Relaxed structures from a DFT study of these cases:
- N in place of one Nb atom 0.7 Å below the Si-terminated NbSi2(10-12) surface
- N in place of one Nb atom 1.2 Å below the Si-terminated NbSi2(10-12) surface
- N in place of one Nb atom 3.3 Å below the Si-terminated NbSi2(10-12) surface
- N in place of one Nb atom 4.1 Å below the Si-terminated NbSi2(10-12) surface

They can include metastable forms, forms that only their symmetry keeps from distorting, and reference structures, such as a clean host or a free molecule. Many lattices were held, and may come from another functional. Learned potentials proposed many of the starting structures, and made any amorphous part.

A slab (1 N, 23 Nb and 52 Si atoms), relaxed in rev-vdW-DF2 with the first 24 atoms held:
76
Lattice="9.6135 0 0 0 10.6258 0 0 0 23.9" pbc="T T F"
Si 1.15 6.619 5.537
Si 5.957 6.619 5.537
Si 3.553 10.208 5.5
Si 8.36 10.208 5.5
Si 2.403 2.51 5.987
Si 7.21 2.51 5.987
Si 3.657 5.579 6.362
Si 8.464 5.579 6.362
Nb 1.202 9.098 6.381
Nb 6.008 9.098 6.381
Nb 0 1.47 6.812
Nb 4.807 1.47 6.812
Nb 1.202 4.468 7.243
Nb 6.008 4.468 7.243
Si 3.657 7.987 7.262
Si 8.464 7.987 7.262
Si 2.403 0.43 7.637
Si 7.21 0.43 7.637
Si 3.553 3.358 8.124
Si 8.36 3.358 8.124
Si 1.15 6.947 8.087
Si 5.957 6.947 8.087
Si 0 9.874 8.573
Si 4.807 9.874 8.573
Si 1.253 2.305 8.909
Si 6.063 2.304 8.934
Nb 3.592 5.831 9
Nb 8.402 5.831 8.976
Nb 2.394 8.811 9.413
Nb 7.202 8.823 9.407
Nb 3.598 1.198 9.818
Nb 8.413 1.202 9.83
Si 1.238 4.706 9.842
Si 6.039 4.714 9.838
Si 0.002 7.797 10.227
Si 4.803 7.807 10.207
Si 1.141 0.065 10.698
Si 5.949 0.113 10.711
Si 3.542 3.684 10.695
Si 8.365 3.699 10.692
Si 2.422 6.61 11.223
Si 7.212 6.609 11.152
Nb 1.166 2.529 11.495
Si 3.654 9.707 11.541
Si 8.47 9.703 11.541
Nb 5.985 2.599 11.566
Nb 0.048 5.588 12.023
Nb 4.82 5.607 12.05
Si 3.628 1.444 12.41
Si 8.431 1.489 12.445
Nb 1.189 8.55 12.444
Nb 6.027 8.594 12.366
Si 2.385 4.364 12.817
Si 7.221 4.56 12.8
Si 8.368 7.489 13.226
Si 3.679 7.623 13.204
Si 1.094 0.396 13.275
Si 5.942 0.413 13.356
Si 9.602 3.343 13.767
Si 4.691 3.392 13.767
Nb 8.329 9.94 14.127
Nb 3.529 9.977 14.124
Si 6.244 6.687 14.275
Si 1.077 6.643 14.411
Nb 2.347 2.232 14.505
Nb 7.139 2.402 14.51
Si 4.034 5.674 14.788
Nb 8.416 5.313 14.957
Si 5.855 9.02 15.031
Si 1.148 9.157 15.124
Si 9.591 1.304 15.294
Si 4.805 1.424 15.328
N 2.373 5.793 15.33
Si 1.285 4.353 15.669
Si 5.987 4.465 15.686
Si 8.701 7.797 15.664

A slab (1 N, 23 Nb and 52 Si atoms), relaxed in rev-vdW-DF2 with the first 24 atoms held:
76
Lattice="9.6135 0 0 0 10.6258 0 0 0 23.9" pbc="T T F"
Si 1.15 6.619 5.537
Si 5.957 6.619 5.537
Si 3.553 10.208 5.5
Si 8.36 10.208 5.5
Si 2.403 2.51 5.987
Si 7.21 2.51 5.987
Si 3.657 5.579 6.362
Si 8.464 5.579 6.362
Nb 1.202 9.098 6.381
Nb 6.008 9.098 6.381
Nb 0 1.47 6.812
Nb 4.807 1.47 6.812
Nb 1.202 4.468 7.243
Nb 6.008 4.468 7.243
Si 3.657 7.987 7.262
Si 8.464 7.987 7.262
Si 2.403 0.43 7.637
Si 7.21 0.43 7.637
Si 3.553 3.358 8.124
Si 8.36 3.358 8.124
Si 1.15 6.947 8.087
Si 5.957 6.947 8.087
Si 0 9.874 8.573
Si 4.807 9.874 8.573
Si 1.255 2.301 8.942
Si 6.055 2.307 8.928
Nb 3.597 5.839 8.996
Nb 8.404 5.834 8.984
Nb 2.388 8.825 9.411
Nb 7.201 8.817 9.408
Nb 3.607 1.191 9.815
Nb 8.41 1.199 9.829
Si 1.239 4.703 9.84
Si 6.063 4.715 9.813
Si 4.803 7.815 10.24
Si 9.602 7.798 10.224
Si 1.142 0.125 10.699
Si 5.963 0.087 10.689
Si 3.546 3.682 10.676
Si 8.365 3.687 10.676
Si 2.349 6.549 11.188
Si 7.187 6.64 11.165
Si 3.637 9.716 11.542
Si 8.449 9.694 11.546
Nb 1.228 2.627 11.579
Nb 5.993 2.594 11.551
Nb 4.829 5.58 11.926
Nb 9.572 5.612 11.963
Si 3.672 1.502 12.416
Si 8.488 1.481 12.423
Nb 1.196 8.573 12.399
Nb 5.966 8.592 12.505
Si 7.229 4.501 12.789
Si 2.589 4.559 13.132
Si 3.576 7.535 13.116
Si 5.951 0.496 13.184
Si 1.127 0.403 13.259
Si 8.221 7.446 13.334
Si 0.003 3.327 13.805
Si 4.718 3.507 13.797
Nb 3.536 9.94 14.113
Nb 8.382 9.936 14.121
Si 6.062 6.304 14.184
Si 0.921 6.707 14.246
Nb 2.41 2.174 14.542
Nb 7.215 2.312 14.492
N 2.202 5.576 14.601
Nb 8.399 5.271 14.982
Si 1.156 9.117 15.076
Si 6.024 9.741 15.207
Si 0.073 1.257 15.32
Si 4.844 1.35 15.328
Si 4.647 7.827 15.298
Si 1.306 4.348 15.621
Si 6.039 4.314 15.668
Si 8.767 7.754 15.725

A slab (1 N, 23 Nb and 52 Si atoms), relaxed in rev-vdW-DF2 with the first 24 atoms held:
76
Lattice="9.6135 0 0 0 10.6258 0 0 0 23.9" pbc="T T F"
Si 1.15 6.619 5.537
Si 5.957 6.619 5.537
Si 3.553 10.208 5.5
Si 8.36 10.208 5.5
Si 2.403 2.51 5.987
Si 7.21 2.51 5.987
Si 3.657 5.579 6.362
Si 8.464 5.579 6.362
Nb 1.202 9.098 6.381
Nb 6.008 9.098 6.381
Nb 0 1.47 6.812
Nb 4.807 1.47 6.812
Nb 1.202 4.468 7.243
Nb 6.008 4.468 7.243
Si 3.657 7.987 7.262
Si 8.464 7.987 7.262
Si 2.403 0.43 7.637
Si 7.21 0.43 7.637
Si 3.553 3.358 8.124
Si 8.36 3.358 8.124
Si 1.15 6.947 8.087
Si 5.957 6.947 8.087
Si 0 9.874 8.573
Si 4.807 9.874 8.573
Si 1.257 2.3 8.925
Si 6.054 2.306 8.934
Nb 3.593 5.835 8.97
Nb 8.397 5.832 8.969
Nb 2.396 8.82 9.413
Nb 7.199 8.827 9.412
Nb 8.414 1.203 9.84
Si 1.247 4.716 9.822
Si 6.042 4.725 9.818
Nb 3.605 1.2 9.856
Si 4.796 7.795 10.23
Si 9.6 7.799 10.208
Si 1.144 0.084 10.71
Si 5.936 0.094 10.703
Si 3.541 3.678 10.712
Si 8.344 3.702 10.678
Si 7.179 6.629 11.136
Si 2.399 6.604 11.164
Nb 1.196 2.579 11.518
Nb 5.991 2.594 11.557
Si 3.659 9.699 11.574
Si 8.481 9.694 11.575
Nb 9.608 5.622 11.939
Nb 4.802 5.589 11.982
Si 8.479 1.493 12.427
Nb 1.192 8.55 12.377
Nb 5.998 8.574 12.421
Si 3.52 1.518 12.572
Si 2.377 4.56 12.807
Si 7.204 4.571 12.796
Si 6.003 0.426 13.208
Si 8.356 7.495 13.239
Si 1.298 0.398 13.266
Si 3.533 7.467 13.315
Si 9.582 3.478 13.635
Si 4.808 3.337 13.78
Si 1.214 6.467 14.227
Nb 3.645 9.92 14.16
Nb 8.413 9.966 14.174
Si 6.052 6.454 14.288
Nb 7.245 2.369 14.464
Nb 3.655 5.318 14.917
Nb 8.438 5.326 14.917
Si 1.24 9.09 14.957
Si 6.053 8.992 15.068
Si 9.571 1.386 15.307
Si 5.403 0.827 15.48
Si 1.83 3.588 15.471
Si 8.59 7.763 15.642
Si 6.016 4.389 15.713
Si 4.121 7.69 15.731
N 1.333 2.074 16.004

A slab (1 N, 23 Nb and 52 Si atoms), relaxed in rev-vdW-DF2 with the first 24 atoms held:
76
Lattice="9.6135 0 0 0 10.6258 0 0 0 23.9" pbc="T T F"
Si 1.15 6.619 5.537
Si 5.957 6.619 5.537
Si 3.553 10.208 5.5
Si 8.36 10.208 5.5
Si 2.403 2.51 5.987
Si 7.21 2.51 5.987
Si 3.657 5.579 6.362
Si 8.464 5.579 6.362
Nb 1.202 9.098 6.381
Nb 6.008 9.098 6.381
Nb 0 1.47 6.812
Nb 4.807 1.47 6.812
Nb 1.202 4.468 7.243
Nb 6.008 4.468 7.243
Si 3.657 7.987 7.262
Si 8.464 7.987 7.262
Si 2.403 0.43 7.637
Si 7.21 0.43 7.637
Si 3.553 3.358 8.124
Si 8.36 3.358 8.124
Si 1.15 6.947 8.087
Si 5.957 6.947 8.087
Si 0 9.874 8.573
Si 4.807 9.874 8.573
Si 1.253 2.295 8.913
Si 6.057 2.306 8.934
Nb 3.593 5.838 8.971
Nb 8.4 5.834 8.974
Nb 2.391 8.819 9.406
Nb 7.197 8.828 9.418
Nb 3.604 1.199 9.841
Nb 8.412 1.201 9.844
Si 1.245 4.723 9.819
Si 6.045 4.724 9.82
Si 4.787 7.801 10.228
Si 9.608 7.795 10.226
Si 1.141 0.076 10.736
Si 5.924 0.088 10.707
Si 3.532 3.68 10.701
Si 8.344 3.689 10.685
Si 7.182 6.624 11.133
Si 2.38 6.623 11.164
Nb 1.179 2.572 11.467
Nb 5.983 2.59 11.559
Si 3.631 9.701 11.575
Si 8.493 9.682 11.584
Nb 0 5.604 11.944
Nb 4.801 5.6 11.961
Nb 1.185 8.573 12.409
Nb 5.994 8.559 12.418
Si 8.487 1.418 12.468
Si 3.543 1.51 12.51
Si 2.372 4.551 12.807
Si 7.177 4.58 12.806
Si 5.992 0.408 13.221
Si 3.516 7.443 13.318
Si 8.337 7.464 13.26
Si 1.454 0.777 13.566
Si 9.504 3.305 13.667
Si 4.763 3.369 13.755
Nb 3.635 9.905 14.15
Si 1.205 6.472 14.201
Nb 8.371 9.924 14.179
Si 6.035 6.461 14.281
Nb 7.116 2.398 14.483
N 1.104 2.161 14.825
Nb 8.496 5.254 14.925
Nb 3.629 5.314 14.951
Si 1.224 9.278 14.956
Si 6.046 9.002 15.076
Si 5.245 0.896 15.44
Si 1.514 3.913 15.402
Si 9.238 1.404 15.462
Si 8.781 7.711 15.634
Si 6.004 4.456 15.71
Si 4.105 7.702 15.708

A slab (1 N, 23 Nb and 52 Si atoms), relaxed in rev-vdW-DF2 with the first 24 atoms held:
76
Lattice="9.6135 0 0 0 10.6258 0 0 0 23.9" pbc="T T F"
Si 1.15 6.619 5.537
Si 5.957 6.619 5.537
Si 3.553 10.208 5.5
Si 8.36 10.208 5.5
Si 2.403 2.51 5.987
Si 7.21 2.51 5.987
Si 3.657 5.579 6.362
Si 8.464 5.579 6.362
Nb 1.202 9.098 6.381
Nb 6.008 9.098 6.381
Nb 0 1.47 6.812
Nb 4.807 1.47 6.812
Nb 1.202 4.468 7.243
Nb 6.008 4.468 7.243
Si 3.657 7.987 7.262
Si 8.464 7.987 7.262
Si 2.403 0.43 7.637
Si 7.21 0.43 7.637
Si 3.553 3.358 8.124
Si 8.36 3.358 8.124
Si 1.15 6.947 8.087
Si 5.957 6.947 8.087
Si 0 9.874 8.573
Si 4.807 9.874 8.573
Si 1.248 2.285 8.939
Si 6.058 2.308 8.934
Nb 3.603 5.822 8.947
Nb 8.403 5.833 8.974
Nb 2.399 8.823 9.383
Nb 7.204 8.825 9.423
Nb 3.599 1.208 9.834
Nb 8.404 1.192 9.849
Si 1.246 4.705 9.837
Si 6.045 4.721 9.833
Si 4.782 7.806 10.206
Si 0.058 7.797 10.323
Si 1.117 0.038 10.743
Si 5.934 0.087 10.735
Si 3.547 3.709 10.686
Si 8.37 3.71 10.698
Si 2.316 6.706 11.022
Si 7.189 6.638 11.133
Nb 1.193 2.556 11.563
Nb 6.012 2.595 11.557
Si 3.61 9.672 11.565
Si 8.5 9.652 11.597
Nb 4.756 5.632 11.987
Nb 0.048 5.695 12.014
Si 3.656 1.468 12.421
Si 8.439 1.47 12.436
Nb 5.947 8.57 12.401
Si 2.383 4.499 12.814
Si 7.194 4.569 12.806
N 1.403 7.399 13.171
Si 3.346 7.432 13.227
Si 1.165 0.38 13.316
Si 5.964 0.388 13.322
Si 8.109 7.412 13.33
Si 4.798 3.312 13.788
Si 9.603 3.314 13.793
Nb 3.558 9.928 14.139
Nb 8.302 9.924 14.179
Si 5.921 6.501 14.345
Si 1.104 8.824 14.252
Nb 2.401 2.315 14.515
Nb 7.2 2.336 14.506
Si 1.195 6.156 14.469
Nb 3.574 5.237 14.97
Nb 8.415 5.289 14.967
Si 5.896 8.927 15.048
Si 0.03 1.32 15.298
Si 4.851 1.278 15.314
Si 3.573 7.74 15.62
Si 8.819 7.778 15.625
Si 5.983 4.392 15.682
Si 1.099 4.133 15.848

A slab (1 N, 23 Nb and 52 Si atoms), relaxed in rev-vdW-DF2 with the first 24 atoms held:
76
Lattice="9.6135 0 0 0 10.6258 0 0 0 23.9" pbc="T T F"
Si 1.15 6.619 5.537
Si 5.957 6.619 5.537
Si 3.553 10.208 5.5
Si 8.36 10.208 5.5
Si 2.403 2.51 5.987
Si 7.21 2.51 5.987
Si 3.657 5.579 6.362
Si 8.464 5.579 6.362
Nb 1.202 9.098 6.381
Nb 6.008 9.098 6.381
Nb 0 1.47 6.812
Nb 4.807 1.47 6.812
Nb 1.202 4.468 7.243
Nb 6.008 4.468 7.243
Si 3.657 7.987 7.262
Si 8.464 7.987 7.262
Si 2.403 0.43 7.637
Si 7.21 0.43 7.637
Si 3.553 3.358 8.124
Si 8.36 3.358 8.124
Si 1.15 6.947 8.087
Si 5.957 6.947 8.087
Si 0 9.874 8.573
Si 4.807 9.874 8.573
Si 1.258 2.325 8.925
Si 6.063 2.304 8.926
Nb 3.578 5.836 8.985
Nb 8.39 5.822 8.96
Nb 2.402 8.823 9.385
Nb 7.232 8.814 9.455
Nb 3.639 1.225 9.802
Si 1.244 4.723 9.831
Si 6.024 4.718 9.826
Nb 8.411 1.173 9.857
Si 4.769 7.815 10.219
Si 0.072 7.711 10.312
Si 1.25 0.188 10.549
Si 5.916 0.092 10.723
Si 3.529 3.698 10.676
Si 8.332 3.682 10.677
Si 7.157 6.601 11.124
Si 2.268 6.753 11.145
Nb 5.99 2.588 11.549
Si 3.61 9.715 11.544
Nb 1.167 2.559 11.572
Si 8.437 9.694 11.619
Nb 4.748 5.62 11.965
Nb 9.546 5.552 11.951
Si 3.665 1.495 12.422
Nb 5.975 8.581 12.408
Si 8.392 1.534 12.455
Si 2.362 4.543 12.766
Si 7.138 4.56 12.807
N 0.286 9.49 12.778
Si 1.212 0.412 13.224
Si 5.926 0.42 13.329
Si 8.091 7.325 13.341
Si 3.501 7.486 13.27
Si 4.762 3.332 13.804
Si 9.565 3.352 13.815
Si 1.277 8.663 14.056
Nb 3.556 9.949 14.111
Si 1.115 6.283 14.224
Nb 8.263 9.97 14.194
Si 5.91 6.506 14.319
Nb 2.369 2.361 14.491
Nb 7.151 2.363 14.53
Nb 3.546 5.317 14.909
Nb 8.36 5.296 14.977
Si 5.936 8.975 15.094
Si 0.017 1.302 15.228
Si 4.822 1.306 15.326
Si 8.943 7.802 15.566
Si 1.133 4.336 15.745
Si 5.923 4.423 15.688
Si 3.94 7.762 15.693

A slab (1 N, 23 Nb and 52 Si atoms), relaxed in rev-vdW-DF2 with the first 24 atoms held:
76
Lattice="9.6135 0 0 0 10.6258 0 0 0 23.9" pbc="T T F"
Si 1.15 6.619 5.537
Si 5.957 6.619 5.537
Si 3.553 10.208 5.5
Si 8.36 10.208 5.5
Si 2.403 2.51 5.987
Si 7.21 2.51 5.987
Si 3.657 5.579 6.362
Si 8.464 5.579 6.362
Nb 1.202 9.098 6.381
Nb 6.008 9.098 6.381
Nb 0 1.47 6.812
Nb 4.807 1.47 6.812
Nb 1.202 4.468 7.243
Nb 6.008 4.468 7.243
Si 3.657 7.987 7.262
Si 8.464 7.987 7.262
Si 2.403 0.43 7.637
Si 7.21 0.43 7.637
Si 3.553 3.358 8.124
Si 8.36 3.358 8.124
Si 1.15 6.947 8.087
Si 5.957 6.947 8.087
Si 0 9.874 8.573
Si 4.807 9.874 8.573
Si 6.058 2.303 8.928
Nb 3.585 5.831 8.971
Nb 8.397 5.839 8.969
Si 1.214 2.259 9.071
Nb 2.379 8.835 9.41
Nb 7.191 8.817 9.408
Nb 3.624 1.18 9.818
Nb 8.409 1.205 9.843
Si 1.244 4.677 9.829
Si 6.054 4.706 9.824
Si 4.786 7.802 10.21
Si 9.61 7.801 10.208
Si 3.511 3.668 10.639
Si 8.324 3.71 10.649
Si 5.947 0.094 10.728
Si 1.186 0.252 10.716
Si 2.372 6.617 11.141
Si 7.186 6.616 11.148
Nb 5.976 2.599 11.544
Si 8.46 9.673 11.539
Si 3.641 9.691 11.556
Nb 0.006 5.595 12.003
Nb 4.779 5.569 11.967
Si 3.674 1.445 12.445
Si 8.353 1.431 12.394
Nb 1.179 8.583 12.395
Nb 5.983 8.562 12.403
N 1.117 3.477 12.726
Si 7.214 4.55 12.81
Si 2.406 4.669 12.839
Si 5.961 0.389 13.342
Si 3.526 7.466 13.282
Si 8.321 7.452 13.271
Si 1.247 0.349 13.351
Si 4.773 3.381 13.76
Si 9.569 3.419 14.045
Nb 8.369 9.925 14.103
Nb 3.591 9.925 14.15
Si 1.172 6.512 14.316
Si 5.974 6.504 14.302
Nb 2.353 2.4 14.486
Nb 7.215 2.365 14.459
Nb 3.594 5.336 14.987
Nb 8.381 5.383 15.002
Si 1.224 8.987 15.022
Si 6.031 8.961 15.037
Si 0.059 1.315 15.232
Si 4.804 1.409 15.281
Si 5.978 4.392 15.68
Si 3.953 7.76 15.678
Si 8.685 7.817 15.671
Si 1.2 4.543 15.835

A slab (1 N, 23 Nb and 52 Si atoms), relaxed in rev-vdW-DF2 with the first 24 atoms held:
76
Lattice="9.6135 0 0 0 10.6258 0 0 0 23.9" pbc="T T F"
Si 1.15 6.619 5.537
Si 5.957 6.619 5.537
Si 3.553 10.208 5.5
Si 8.36 10.208 5.5
Si 2.403 2.51 5.987
Si 7.21 2.51 5.987
Si 3.657 5.579 6.362
Si 8.464 5.579 6.362
Nb 1.202 9.098 6.381
Nb 6.008 9.098 6.381
Nb 0 1.47 6.812
Nb 4.807 1.47 6.812
Nb 1.202 4.468 7.243
Nb 6.008 4.468 7.243
Si 3.657 7.987 7.262
Si 8.464 7.987 7.262
Si 2.403 0.43 7.637
Si 7.21 0.43 7.637
Si 3.553 3.358 8.124
Si 8.36 3.358 8.124
Si 1.15 6.947 8.087
Si 5.957 6.947 8.087
Si 0 9.874 8.573
Si 4.807 9.874 8.573
Si 6.064 2.281 8.934
Si 1.235 2.236 8.981
Nb 3.576 5.828 8.978
Nb 8.386 5.848 8.956
Nb 2.388 8.819 9.412
Nb 7.183 8.817 9.406
Nb 3.602 1.169 9.835
Si 1.24 4.654 9.835
Si 6.018 4.699 9.82
Nb 8.441 1.222 9.887
Si 0.003 7.82 10.211
Si 4.778 7.802 10.214
Si 8.268 3.755 10.614
Si 5.933 0.065 10.741
Si 3.48 3.67 10.676
Si 1.233 0.404 10.981
Si 2.349 6.631 11.147
Si 7.166 6.602 11.129
Nb 5.998 2.563 11.561
Si 8.455 9.612 11.55
Si 3.633 9.681 11.573
N 0.196 1.747 11.753
Nb 9.592 5.59 11.938
Nb 4.781 5.578 11.966
Si 3.582 1.471 12.438
Nb 5.991 8.535 12.416
Nb 1.188 8.62 12.401
Si 8.265 1.213 12.518
Si 2.409 4.546 12.794
Si 7.201 4.521 12.771
Si 0.463 3.153 12.854
Si 8.343 7.404 13.254
Si 3.53 7.465 13.255
Si 5.91 0.336 13.403
Si 4.774 3.337 13.765
Si 1.09 0.241 13.932
Si 1.163 6.402 14.206
Nb 8.315 9.803 14.161
Nb 3.552 9.916 14.177
Si 6.024 6.44 14.258
Nb 7.141 2.385 14.46
Nb 2.449 2.375 14.569
Nb 8.455 5.133 14.906
Nb 3.601 5.302 14.959
Si 1.181 8.762 15.116
Si 5.937 8.849 15.061
Si 9.572 2.486 15.223
Si 4.839 1.347 15.334
Si 5.962 4.422 15.679
Si 8.634 7.579 15.667
Si 3.663 7.75 15.676
Si 1.273 4.471 15.791
